Relaxed surfaces of LiGa3As2Te2 (P-4m2)

Miller indices refer to the conventional cell with roughly a = 4.2 Å, c = 12.1 Å. A slab's termination, or an adsorbate's site, needn't be the most stable one. Unless it was free, the lattice is the bulk crystal's, which may come from another functional.

A (114) slab (10 As, 15 Ga, 5 Li and 10 Te atoms), relaxed in r2SCAN:
40
Lattice="5.8156 0 0 0 16.9194 0 0 0 23.1265" pbc="T T F"
Te 1.185 6.613 6.648
Te 1.601 11.547 7.174
As 1.533 2.457 7.287
Li 0.266 9.084 7.281
As 1.557 15.528 7.426
Ga 0.342 4.521 7.728
Ga 0.287 13.605 8.024
Ga 0.302 0.565 8.085
Li 2.663 7.013 8.929
Te 4.297 9.259 9.3
Ga 2.782 2.506 9.422
Te 4.156 4.747 9.353
Ga 2.842 11.408 9.495
As 4.259 0.528 9.635
As 4.272 13.432 9.598
Ga 2.817 15.447 9.565
Te 1.4 7.189 11.446
Ga 5.735 9.341 11.494
As 1.392 11.36 11.507
Ga 5.735 0.511 11.633
Li 5.69 4.926 11.563
Ga 5.783 13.385 11.563
As 1.392 15.411 11.62
Te 1.4 2.662 11.68
As 4.259 9.323 13.492
As 4.272 13.339 13.529
Ga 2.817 11.324 13.561
Ga 2.842 15.363 13.631
Ga 2.782 7.345 13.705
Te 4.297 0.592 13.827
Te 4.156 5.104 13.773
Li 2.663 2.838 14.198
Ga 0.302 9.286 15.041
Ga 0.287 13.166 15.103
Ga 0.342 5.33 15.399
As 1.557 11.243 15.701
Li 0.266 0.767 15.845
As 1.533 7.394 15.839
Te 1.601 15.223 15.953
Te 1.185 3.238 16.479

A (100) slab (6 As, 9 Ga, 3 Li and 6 Te atoms), relaxed in r2SCAN with the first 8 atoms held:
24
Lattice="4.1123 0 0 0 12.2874 0 0 0 24.5407" pbc="T T F"
Li 0 0 11.242
As 2.056 4.759 11.242
Ga 0 6.144 11.242
Te 2.056 10.527 11.242
Te 0 1.761 13.298
Ga 2.056 3.377 13.298
As 0 7.528 13.298
Ga 2.056 8.91 13.298
Te 2.056 10.192 6.855
As 2.056 4.653 7.005
Li 0 11.882 7.315
Ga 0 5.801 7.677
Te 0 1.739 9.085
Ga 2.056 3.389 9.118
Ga 2.056 8.978 9.076
As 0 7.605 9.287
As 2.056 4.803 15.293
Ga 0 6.22 15.389
Te 2.056 10.574 15.404
Li 0 0.088 15.55
Ga 2.056 3.002 16.858
Ga 2.056 8.501 16.939
As 0 7.338 17.584
Te 0 1.863 17.921
